Relaxed structures: RhCu2Al4

In RhCu2Al4, every Rh atom was replaced by Co or Ag. Each began in the structure of RhCu2Al4, and the atoms and the lattice relaxed within its symmetry.

RhCu2Al4 (Cmmm), relaxed in MS0 (VASP):
{"group": "Cmmm", "cell": {"a": 6.047, "b": 8.103, "c": 4.042}, "sites": [["Al", "4e", 0.25, 0.25, 0], ["Al", "4h", 0.2245, 0.5, 0.5], ["Cu", "4j", 0, 0.2364, 0.5], ["Rh", "2a", 0, 0, 0]]}

CoCu2Al4 (Cmmm), relaxed in PBEsol (VASP):
{"group": "Cmmm", "cell": {"a": 5.988, "b": 7.921, "c": 3.987}, "sites": [["Al", "4e", 0.25, 0.25, 0], ["Al", "4h", 0.2296, 0.5, 0.5], ["Co", "2a", 0, 0, 0], ["Cu", "4j", 0, 0.2338, 0.5]]}

CoCu2Al4 (Cmmm), relaxed in MS0 (VASP):
{"group": "Cmmm", "cell": {"a": 5.966, "b": 7.928, "c": 3.975}, "sites": [["Al", "4e", 0.25, 0.25, 0], ["Al", "4h", 0.23, 0.5, 0.5], ["Co", "2a", 0, 0, 0], ["Cu", "4j", 0, 0.2337, 0.5]]}

AgCu2Al4 (Cmmm), relaxed in PBEsol (VASP):
{"group": "Cmmm", "cell": {"a": 6.156, "b": 8.346, "c": 4.119}, "sites": [["Ag", "2a", 0, 0, 0], ["Al", "4e", 0.25, 0.25, 0], ["Al", "4h", 0.2169, 0.5, 0.5], ["Cu", "4j", 0, 0.2442, 0.5]]}

AgCu2Al4 (Cmmm), relaxed in MS0 (VASP):
{"group": "Cmmm", "cell": {"a": 5.896, "b": 8.567, "c": 4.186}, "sites": [["Ag", "2a", 0, 0, 0], ["Al", "4e", 0.25, 0.25, 0], ["Al", "4h", 0.2224, 0.5, 0.5], ["Cu", "4j", 0, 0.248, 0.5]]}

AgCu2Al4 (Cmmm), held on the lattice of RhCu2Al4, relaxed in r2SCAN (VASP):
{"group": "Cmmm", "cell": {"a": 6.078, "b": 8.094, "c": 4.051}, "sites": [["Ag", "2a", 0, 0, 0], ["Al", "4e", 0.25, 0.25, 0], ["Al", "4h", 0.2155, 0.5, 0.5], ["Cu", "4j", 0, 0.2434, 0.5]]}

AgCu2Al4 (Cmmm), held on the lattice of RhCu2Al4, relaxed in PBEsol (VASP):
{"group": "Cmmm", "cell": {"a": 6.081, "b": 8.083, "c": 4.042}, "sites": [["Ag", "2a", 0, 0, 0], ["Al", "4e", 0.25, 0.25, 0], ["Al", "4h", 0.215, 0.5, 0.5], ["Cu", "4j", 0, 0.2419, 0.5]]}

AgCu2Al4 (Cmmm), held on the lattice of RhCu2Al4, relaxed in MS0 (VASP):
{"group": "Cmmm", "cell": {"a": 6.048, "b": 8.103, "c": 4.042}, "sites": [["Ag", "2a", 0, 0, 0], ["Al", "4e", 0.25, 0.25, 0], ["Al", "4h", 0.2156, 0.5, 0.5], ["Cu", "4j", 0, 0.2415, 0.5]]}
